Relaxed structures: R-3c Zr3O(10-11) on P63/m Nb3Te4(10-10)

4 cells of Zr3O(10-11) on 3 of Nb3Te4(10-10), with [10-1-2] along [1-210]; the film is strained by −1.0% and −3.0% in the plane and +2.3% along its normal. The learned potential PET-MAD placed the film on the substrate, for up to three pairs of terminations. DFT then relaxed up to 6 Å on each side of the interface, with the rest of the substrate held and the rest of the film rigid, and the same atoms of each slab alone.

The interface (36 Nb, 20 O, 48 Te and 60 Zr atoms), relaxed in r2SCAN+rVV10:
164
Lattice="0 10.7519 0 -10.9446 0 0 0 0 43.2" pbc="T T F"
Te -8.206 1.991 7.113
Te -4.557 1.991 7.113
Te -0.909 1.991 7.113
Te -10.031 5.29 7.429
Te -6.383 5.29 7.429
Te -2.735 5.29 7.429
Te -10.032 9.3 7.617
Te -6.384 9.3 7.617
Te -2.735 9.3 7.617
Nb -8.208 7.309 8.349
Nb -4.559 7.309 8.349
Nb -0.911 7.309 8.349
Nb -10.032 1.357 9.081
Nb -6.384 1.357 9.081
Nb -2.736 1.357 9.081
Nb -8.209 3.821 9.194
Nb -4.561 3.821 9.194
Nb -0.913 3.821 9.194
Nb -10.034 8.433 10.309
Nb -6.386 8.433 10.309
Nb -2.738 8.433 10.309
Te -8.207 10.644 10.749
Te -4.559 10.644 10.749
Te -0.911 10.644 10.749
Te -8.211 6.372 10.907
Te -4.563 6.372 10.907
Te -0.914 6.372 10.907
Te -10.032 3.154 11.195
Te -6.383 3.154 11.195
Te -2.735 3.154 11.195
Nb -10.033 0.667 12.894
Nb -6.384 0.667 12.894
Nb -2.736 0.667 12.894
Te -10.033 8.653 13.235
Te -6.384 8.653 13.235
Te -2.736 8.653 13.235
Te -8.208 2.099 14.438
Te -4.56 2.099 14.438
Te -0.912 2.099 14.438
Nb -8.208 10.085 14.779
Nb -4.56 10.085 14.779
Nb -0.912 10.085 14.779
Te -8.208 7.535 16.373
Te -4.56 7.535 16.373
Te -0.912 7.535 16.373
Te -10.033 0 16.94
Te -6.384 0 16.94
Te -2.736 0 16.94
Te -10.033 4.258 16.975
Te -6.384 4.258 16.975
Te -2.736 4.258 16.975
Nb -8.208 2.205 17.443
Nb -4.56 2.205 17.443
Nb -0.912 2.205 17.443
Nb -10.033 6.914 18.386
Nb -6.384 6.914 18.386
Nb -2.736 6.914 18.386
Nb -8.208 9.214 18.598
Nb -4.56 9.214 18.598
Nb -0.912 9.214 18.598
Nb -10.062 3.17 19.547
Nb -6.346 3.189 19.499
Nb -2.765 3.201 19.502
Te -0.965 1.15 20.022
Te -8.196 1.178 20.056
Te -4.541 1.163 20.067
Te -0.911 5.372 20.101
Te -4.584 5.391 20.15
Te -8.126 5.329 20.307
Te -10.025 8.668 20.542
Te -2.75 8.503 20.581
Te -6.402 8.707 20.567
Nb -6.045 6.528 22.374
Nb -0.101 6.761 22.444
Te -10.196 2.994 22.609
Te -2.774 4.233 23.207
Nb -7.781 4.619 23.24
Te -6.084 2.242 23.338
Nb -2.694 7.023 23.288
Te -0.931 9.408 23.412
Te -8.587 7.364 23.62
Te -4.625 8.979 23.789
Nb -0.138 4.952 24.392
Nb -5.45 4.766 24.51
Zr -8.741 2.175 24.902
Zr -3.464 2.037 25.032
Zr -6.404 7.348 25.313
Zr -0.885 7.513 25.462
O -1.753 1.062 25.637
O -4.621 6.242 25.822
O -7.311 0.978 25.865
O -10.142 6.21 25.878
Zr -8.354 5.048 26.1
Zr -2.845 5.042 26.108
Zr -5.65 10.49 26.091
Zr -0.163 10.469 26.118
Zr -3.724 8.023 26.72
Zr -6.326 2.697 26.78
Zr -0.871 2.653 26.781
Zr -9.198 8.003 26.861
Zr -8.363 0.225 27.526
Zr -2.867 0.239 27.461
Zr -0.11 5.532 27.674
Zr -5.556 5.558 27.658
O -4.635 9.724 27.937
O -7.353 4.317 27.996
O -1.886 4.292 27.988
O -10.138 9.741 27.988
Zr -6.434 8.462 28.433
Zr -9.127 3.047 28.478
Zr -3.653 3.026 28.452
Zr -0.952 8.467 28.481
Zr -5.595 0.626 29.21
Zr -0.15 0.666 29.203
Zr -8.287 6.016 29.224
Zr -2.83 6.021 29.207
Zr -6.412 3.585 29.937
Zr -0.952 3.584 29.942
Zr -9.161 8.999 29.914
Zr -3.691 8.98 29.869
O -10.117 2.347 30.399
O -4.644 2.337 30.381
O -7.384 7.739 30.391
O -1.921 7.73 30.399
Zr -8.351 1.1 30.88
Zr -2.879 1.1 30.88
Zr -5.615 6.476 30.88
Zr -0.143 6.476 30.88
Zr -9.185 4.051 31.576
Zr -3.712 4.051 31.576
Zr -6.448 9.427 31.576
Zr -0.976 9.427 31.576
Zr -5.63 1.633 32.324
Zr -0.158 1.633 32.324
Zr -8.366 7.009 32.324
Zr -2.894 7.009 32.324
O -7.402 0.375 32.768
O -1.93 0.375 32.768
O -10.138 5.75 32.768
O -4.666 5.75 32.768
Zr -6.455 4.509 33.215
Zr -0.982 4.509 33.215
Zr -9.191 9.885 33.215
Zr -3.719 9.885 33.215
Zr -8.319 2.086 34.031
Zr -2.847 2.086 34.031
Zr -5.583 7.462 34.031
Zr -0.111 7.462 34.031
Zr -9.206 5.003 34.663
Zr -3.734 5.003 34.663
Zr -6.47 10.379 34.663
Zr -0.998 10.379 34.663
O -7.416 3.842 35.161
O -1.944 3.842 35.161
O -10.152 9.219 35.161
O -4.68 9.219 35.161
Zr -5.698 2.452 35.511
Zr -0.226 2.452 35.511
Zr -8.434 7.828 35.511
Zr -2.962 7.828 35.511
Zr -9.057 0.052 36.169
Zr -3.585 0.052 36.169
Zr -6.321 5.428 36.169
Zr -0.849 5.428 36.169

The strained slab of R-3c Zr3O(10-11) alone (20 O and 60 Zr atoms), relaxed in r2SCAN+rVV10:
80
Lattice="0 10.7519 0 -10.9446 0 0 0 0 24" pbc="T T F"
Zr -9.109 2.025 6.596
Zr -3.636 2.025 6.596
Zr -6.372 7.401 6.596
Zr -0.9 7.401 6.596
O -7.362 1.002 6.884
O -1.89 1.002 6.884
O -10.098 6.378 6.884
O -4.626 6.378 6.884
Zr -8.459 5.106 7.335
Zr -2.986 5.106 7.335
Zr -5.722 10.482 7.335
Zr -0.25 10.482 7.335
Zr -6.548 2.604 8.086
Zr -1.075 2.605 8.086
Zr -9.284 7.981 8.086
Zr -3.811 7.981 8.086
Zr -8.405 0.148 8.72
Zr -2.933 0.148 8.72
Zr -5.669 5.524 8.72
Zr -0.197 5.524 8.72
O -7.451 4.339 9.181
O -1.978 4.339 9.181
O -10.187 9.714 9.181
O -4.714 9.715 9.181
Zr -9.213 3.051 9.644
Zr -3.741 3.051 9.644
Zr -6.477 8.427 9.644
Zr -1.005 8.427 9.644
Zr -5.664 0.653 10.401
Zr -0.192 0.653 10.401
Zr -8.4 6.029 10.401
Zr -2.928 6.029 10.401
Zr -6.467 3.624 11.126
Zr -0.995 3.624 11.126
Zr -9.203 9 11.126
Zr -3.731 9 11.127
O -10.171 2.353 11.59
O -4.699 2.353 11.59
O -7.435 7.729 11.59
O -1.963 7.729 11.59
Zr -8.395 1.102 12.077
Zr -2.923 1.102 12.077
Zr -5.659 6.478 12.077
Zr -0.187 6.478 12.077
Zr -9.228 4.053 12.774
Zr -3.756 4.053 12.774
Zr -6.492 9.428 12.774
Zr -1.02 9.428 12.774
Zr -5.674 1.634 13.521
Zr -0.201 1.634 13.521
Zr -8.41 7.01 13.521
Zr -2.938 7.01 13.521
O -7.446 0.376 13.965
O -1.973 0.376 13.965
O -10.182 5.752 13.965
O -4.71 5.752 13.965
Zr -6.498 4.511 14.412
Zr -1.026 4.511 14.412
Zr -9.235 9.887 14.412
Zr -3.762 9.887 14.412
Zr -8.363 2.087 15.228
Zr -2.891 2.087 15.228
Zr -5.627 7.463 15.228
Zr -0.155 7.463 15.228
Zr -9.25 5.005 15.86
Zr -3.778 5.005 15.86
Zr -6.514 10.381 15.86
Zr -1.042 10.381 15.86
O -7.46 3.844 16.358
O -1.988 3.844 16.358
O -10.196 9.22 16.358
O -4.724 9.22 16.358
Zr -5.742 2.453 16.709
Zr -0.269 2.453 16.709
Zr -8.478 7.829 16.709
Zr -3.006 7.829 16.709
Zr -9.101 0.053 17.366
Zr -3.629 0.053 17.366
Zr -6.365 5.429 17.366
Zr -0.893 5.429 17.366

The interface (36 Nb, 20 O, 48 Te and 60 Zr atoms), relaxed in r2SCAN+rVV10:
164
Lattice="0 10.7519 0 -10.9446 0 0 0 0 43.2" pbc="T T F"
Te -10.031 3.239 6.961
Te -6.383 3.239 6.961
Te -2.735 3.239 6.961
Nb -10.032 5.915 6.957
Nb -6.384 5.915 6.957
Nb -2.736 5.915 6.957
Te -8.21 7.57 8.222
Te -4.562 7.57 8.222
Te -0.914 7.57 8.222
Nb -8.206 4.706 8.595
Nb -4.558 4.706 8.595
Nb -0.909 4.706 8.595
Te -8.21 2.136 10.224
Te -4.562 2.136 10.224
Te -0.913 2.136 10.224
Te -10.031 5.372 10.786
Te -6.383 5.372 10.786
Te -2.735 5.372 10.786
Te -10.032 9.61 10.801
Te -6.384 9.61 10.801
Te -2.736 9.61 10.801
Nb -8.21 7.571 11.285
Nb -4.562 7.571 11.285
Nb -0.913 7.571 11.285
Nb -10.033 1.538 12.232
Nb -6.384 1.538 12.232
Nb -2.736 1.538 12.232
Nb -8.208 3.838 12.444
Nb -4.56 3.838 12.444
Nb -0.912 3.838 12.444
Nb -10.033 8.547 13.387
Nb -6.384 8.547 13.387
Nb -2.736 8.547 13.387
Te -8.208 0 13.89
Te -4.56 0 13.89
Te -0.912 0 13.89
Te -8.208 6.494 13.856
Te -4.56 6.494 13.856
Te -0.912 6.494 13.856
Te -10.033 3.217 14.457
Te -6.384 3.217 14.457
Te -2.736 3.217 14.457
Nb -10.033 0.667 16.051
Nb -6.384 0.667 16.051
Nb -2.736 0.667 16.051
Te -10.033 8.653 16.393
Te -6.384 8.653 16.393
Te -2.736 8.653 16.393
Te -8.208 2.099 17.595
Te -4.56 2.099 17.595
Te -0.912 2.099 17.595
Nb -8.208 10.085 17.937
Nb -4.56 10.085 17.937
Nb -0.912 10.085 17.937
Te -8.153 7.489 19.536
Te -0.953 7.47 19.518
Te -4.575 7.593 19.64
Te -10.031 0.019 20.022
Te -10.026 4.353 20.021
Te -6.309 0.07 20.124
Te -2.813 0.053 20.092
Te -6.36 4.328 20.112
Te -2.777 4.349 20.079
Nb -8.216 2.297 20.518
Nb -0.918 2.324 20.496
Nb -4.547 2.275 20.717
Nb -10.022 6.953 21.512
Nb -2.767 6.953 21.632
Nb -8.122 9.277 21.623
Nb -1.014 9.257 21.593
Nb -6.371 6.944 21.657
Nb -4.531 9.225 21.886
Nb -10.111 3.272 22.554
Nb -2.561 3.314 22.634
Nb -6.522 3.292 22.659
Te -0.864 1.121 22.957
Te -8.329 1.202 23.057
Te -8.289 5.425 23.329
Te -0.861 5.489 23.252
Te -4.569 5.213 23.451
Te -10.056 8.876 23.482
Te -4.516 1.465 23.564
Te -6.556 8.781 23.845
Te -2.533 8.704 23.876
Zr -4.58 7.256 25.435
Zr -7.027 1.764 25.517
Zr -1.874 1.785 25.483
Zr -9.957 6.839 25.517
Zr -6.732 4.801 25.748
Zr -4.168 10.227 25.783
Zr -1.24 4.65 25.954
Zr -9.305 10.024 26.051
O -8.203 3.339 26.539
O -2.894 3.41 26.602
O -0.053 8.683 26.569
O -5.534 8.798 26.701
Zr -10.009 2.188 26.963
Zr -7.294 7.538 27.006
Zr -1.815 7.524 26.992
Zr -4.541 2.151 27.113
Zr -3.77 5.159 27.724
Zr -1 10.518 27.682
Zr -9.162 5.09 27.754
Zr -6.477 10.523 27.778
Zr -7.215 2.768 28.434
Zr -9.98 8.075 28.443
Zr -1.765 2.743 28.458
Zr -4.472 8.141 28.454
O -0.011 1.454 28.88
O -8.213 6.811 28.919
O -2.753 6.821 28.9
O -5.492 1.456 28.97
Zr -9.199 0.189 29.38
Zr -3.683 0.22 29.403
Zr -6.425 5.59 29.407
Zr -0.975 5.573 29.379
Zr -10 3.149 30.109
Zr -7.283 8.522 30.139
Zr -1.781 8.524 30.114
Zr -4.534 3.159 30.151
Zr -6.438 0.732 30.836
Zr -0.958 0.733 30.809
Zr -9.17 6.102 30.831
Zr -3.693 6.114 30.823
O -5.471 4.857 31.321
O 0.001 4.857 31.321
O -8.208 10.233 31.321
O -2.735 10.233 31.321
Zr -7.254 3.583 31.782
Zr -1.782 3.583 31.782
Zr -9.99 8.959 31.782
Zr -4.518 8.959 31.782
Zr -9.161 1.168 32.511
Zr -3.688 1.168 32.511
Zr -6.425 6.544 32.511
Zr -0.952 6.544 32.511
Zr -9.984 4.128 33.236
Zr -4.512 4.128 33.236
Zr -7.248 9.504 33.236
Zr -1.776 9.504 33.236
O -8.236 2.872 33.693
O -2.763 2.872 33.693
O -5.5 8.248 33.693
O -0.027 8.248 33.693
Zr -6.458 1.661 34.169
Zr -0.986 1.661 34.169
Zr -9.194 7.037 34.169
Zr -3.722 7.037 34.169
Zr -7.285 4.587 34.852
Zr -1.813 4.587 34.852
Zr -10.021 9.963 34.852
Zr -4.549 9.963 34.852
Zr -9.299 2.17 35.568
Zr -3.826 2.17 35.568
Zr -6.563 7.546 35.568
Zr -1.09 7.546 35.568
O -10.88 0.83 36.02
O -5.408 0.83 36.02
O -8.144 6.205 36.02
O -2.671 6.205 36.02
Zr -9.895 5.149 36.288
Zr -4.423 5.149 36.288
Zr -7.159 10.525 36.288
Zr -1.687 10.525 36.288

The strained slab of R-3c Zr3O(10-11) alone (20 O and 60 Zr atoms), relaxed in r2SCAN+rVV10:
80
Lattice="0 10.7519 0 -10.9446 0 0 0 0 24" pbc="T T F"
Zr -10.204 1.741 6.647
Zr -4.732 1.741 6.647
Zr -7.468 7.117 6.647
Zr -1.996 7.117 6.647
Zr -6.869 4.049 7.274
Zr -1.397 4.049 7.274
Zr -9.605 9.425 7.274
Zr -4.133 9.425 7.274
O -5.793 0.114 7.598
O -0.321 0.114 7.598
O -8.53 5.49 7.598
O -3.057 5.49 7.598
Zr -7.612 1.254 8.077
Zr -2.14 1.254 8.077
Zr -10.349 6.63 8.077
Zr -4.876 6.63 8.077
Zr -9.435 3.725 8.809
Zr -3.963 3.725 8.809
Zr -6.699 9.101 8.809
Zr -1.227 9.101 8.809
Zr -10.275 0.755 9.541
Zr -4.803 0.755 9.541
Zr -7.539 6.131 9.541
Zr -2.067 6.131 9.541
O -8.517 2.018 10.02
O -3.044 2.018 10.02
O -5.78 7.394 10.02
O -0.308 7.394 10.02
Zr -6.741 3.27 10.474
Zr -1.269 3.27 10.474
Zr -9.477 8.646 10.474
Zr -4.005 8.646 10.474
Zr -7.57 0.312 11.205
Zr -2.098 0.312 11.205
Zr -10.306 5.688 11.205
Zr -4.834 5.688 11.205
Zr -9.462 2.741 11.917
Zr -3.99 2.741 11.917
Zr -6.726 8.117 11.917
Zr -1.254 8.117 11.917
O -5.771 3.997 12.402
O -0.299 3.997 12.402
O -8.507 9.373 12.402
O -3.035 9.373 12.402
Zr -7.554 5.271 12.863
Zr -2.081 5.271 12.863
Zr -10.29 10.647 12.863
Zr -4.817 10.647 12.863
Zr -6.724 2.31 13.592
Zr -1.252 2.31 13.592
Zr -9.46 7.686 13.592
Zr -3.988 7.686 13.592
Zr -10.284 4.726 14.317
Zr -4.811 4.726 14.317
Zr -7.548 10.102 14.317
Zr -2.075 10.102 14.317
O -5.799 0.607 14.774
O -0.327 0.607 14.774
O -8.535 5.982 14.774
O -3.063 5.982 14.774
Zr -9.494 1.817 15.25
Zr -4.021 1.817 15.25
Zr -6.758 7.193 15.25
Zr -1.285 7.193 15.25
Zr -7.585 4.267 15.933
Zr -2.112 4.267 15.933
Zr -10.321 9.643 15.933
Zr -4.849 9.643 15.933
Zr -6.862 1.308 16.648
Zr -1.39 1.308 16.648
Zr -9.598 6.684 16.648
Zr -4.126 6.684 16.648
O -8.444 2.649 17.101
O -2.971 2.649 17.101
O -5.707 8.025 17.101
O -0.235 8.025 17.101
Zr -10.195 3.705 17.369
Zr -4.723 3.705 17.369
Zr -7.459 9.081 17.369
Zr -1.986 9.081 17.369

The interface (36 Nb, 20 O, 48 Te and 60 Zr atoms), relaxed in r2SCAN+rVV10:
164
Lattice="0 10.7519 0 -10.9446 0 0 0 0 43.2" pbc="T T F"
Te -8.206 1.991 7.055
Te -4.557 1.991 7.055
Te -0.909 1.991 7.055
Te -10.031 5.29 7.37
Te -6.383 5.29 7.37
Te -2.735 5.29 7.37
Te -10.032 9.3 7.558
Te -6.384 9.3 7.558
Te -2.735 9.3 7.558
Nb -8.208 7.309 8.29
Nb -4.559 7.309 8.29
Nb -0.911 7.309 8.29
Nb -10.032 1.357 9.022
Nb -6.384 1.357 9.022
Nb -2.736 1.357 9.022
Nb -8.209 3.821 9.135
Nb -4.561 3.821 9.135
Nb -0.913 3.821 9.135
Nb -10.034 8.433 10.251
Nb -6.386 8.433 10.251
Nb -2.738 8.433 10.251
Te -8.207 10.644 10.69
Te -4.559 10.644 10.69
Te -0.911 10.644 10.69
Te -8.211 6.372 10.848
Te -4.563 6.372 10.848
Te -0.914 6.372 10.848
Te -10.032 3.154 11.136
Te -6.383 3.154 11.136
Te -2.735 3.154 11.136
Nb -10.033 0.667 12.835
Nb -6.384 0.667 12.835
Nb -2.736 0.667 12.835
Te -10.033 8.653 13.176
Te -6.384 8.653 13.176
Te -2.736 8.653 13.176
Te -8.208 2.099 14.379
Te -4.56 2.099 14.379
Te -0.912 2.099 14.379
Nb -8.208 10.085 14.72
Nb -4.56 10.085 14.72
Nb -0.912 10.085 14.72
Te -8.208 7.535 16.315
Te -4.56 7.535 16.315
Te -0.912 7.535 16.315
Te -10.033 0 16.881
Te -6.384 0 16.881
Te -2.736 0 16.881
Te -10.033 4.258 16.916
Te -6.384 4.258 16.916
Te -2.736 4.258 16.916
Nb -8.208 2.205 17.385
Nb -4.56 2.205 17.385
Nb -0.912 2.205 17.385
Nb -10.033 6.914 18.327
Nb -6.384 6.914 18.327
Nb -2.736 6.914 18.327
Nb -8.208 9.214 18.54
Nb -4.56 9.214 18.54
Nb -0.912 9.214 18.54
Nb -6.354 3.127 19.424
Nb -9.991 3.195 19.491
Nb -2.774 3.171 19.459
Te -8.178 1.135 19.984
Te -4.548 1.134 20.033
Te -0.913 1.182 19.996
Te -0.988 5.343 19.983
Te -8.058 5.335 20.056
Te -4.614 5.342 20.179
Te -2.777 8.614 20.525
Te -10.008 8.671 20.474
Te -6.384 8.584 20.565
Nb -10.024 6.054 21.901
Nb -2.757 6.108 22.231
Nb -6.449 6.15 22.504
Te -9.878 3.147 22.551
Te -2.578 3.297 23.127
Te -0.833 7.912 23.152
Te -6.316 3.497 23.33
Te -8.564 7.793 23.486
Nb -0.516 5.132 23.818
Te -4.505 7.809 23.831
Nb -8.742 4.883 24.446
Nb -4.127 5.079 24.594
Zr -10.225 1.877 25.27
Zr -4.533 1.916 25.357
Zr -6.85 7.034 25.462
Zr -1.993 7.178 25.519
Zr -9.559 9.515 25.776
Zr -1.367 4.086 26.042
Zr -4.047 9.623 26.069
Zr -6.518 4.127 26.17
O -0.18 0.16 26.358
O -5.675 0.25 26.397
O -3.05 5.513 26.486
O -8.289 5.551 26.45
Zr -7.429 1.368 26.874
Zr -10.155 6.734 26.871
Zr -1.976 1.272 26.953
Zr -4.641 6.842 27.15
Zr -9.308 3.77 27.569
Zr -3.847 3.779 27.694
Zr -6.674 9.23 27.683
Zr -1.099 9.162 27.652
Zr -10.078 0.781 28.257
Zr -4.682 0.865 28.367
Zr -7.407 6.222 28.414
Zr -1.924 6.184 28.459
O -8.376 2.098 28.816
O -0.145 7.457 28.815
O -2.885 2.079 28.866
O -5.665 7.523 28.931
Zr -1.113 3.331 29.343
Zr -9.342 8.74 29.328
Zr -6.622 3.348 29.357
Zr -3.874 8.774 29.359
Zr -7.434 0.4 30.049
Zr -10.158 5.768 30.032
Zr -1.932 0.385 30.056
Zr -4.71 5.787 30.108
Zr -9.341 2.808 30.728
Zr -3.849 2.819 30.772
Zr -6.603 8.218 30.794
Zr -1.111 8.192 30.773
O -5.633 4.08 31.262
O -0.161 4.08 31.262
O -8.369 9.456 31.262
O -2.897 9.456 31.262
Zr -7.415 5.354 31.723
Zr -1.943 5.354 31.723
Zr -10.151 10.73 31.723
Zr -4.679 10.73 31.723
Zr -6.586 2.393 32.452
Zr -1.114 2.393 32.452
Zr -9.322 7.769 32.452
Zr -3.85 7.769 32.452
Zr -10.145 4.809 33.177
Zr -4.673 4.809 33.177
Zr -7.409 10.185 33.177
Zr -1.937 10.185 33.177
O -5.661 0.689 33.635
O -0.188 0.689 33.635
O -8.397 6.065 33.635
O -2.925 6.065 33.635
Zr -9.355 1.9 34.111
Zr -3.883 1.9 34.111
Zr -6.619 7.276 34.111
Zr -1.147 7.276 34.111
Zr -7.446 4.35 34.793
Zr -1.974 4.35 34.793
Zr -10.182 9.726 34.793
Zr -4.71 9.726 34.793
Zr -6.724 1.391 35.509
Zr -1.252 1.391 35.509
Zr -9.46 6.767 35.509
Zr -3.988 6.767 35.509
O -8.305 2.732 35.962
O -2.833 2.732 35.962
O -5.569 8.107 35.962
O -0.097 8.107 35.962
Zr -10.056 3.788 36.229
Zr -4.584 3.788 36.229
Zr -7.32 9.164 36.229
Zr -1.848 9.164 36.229
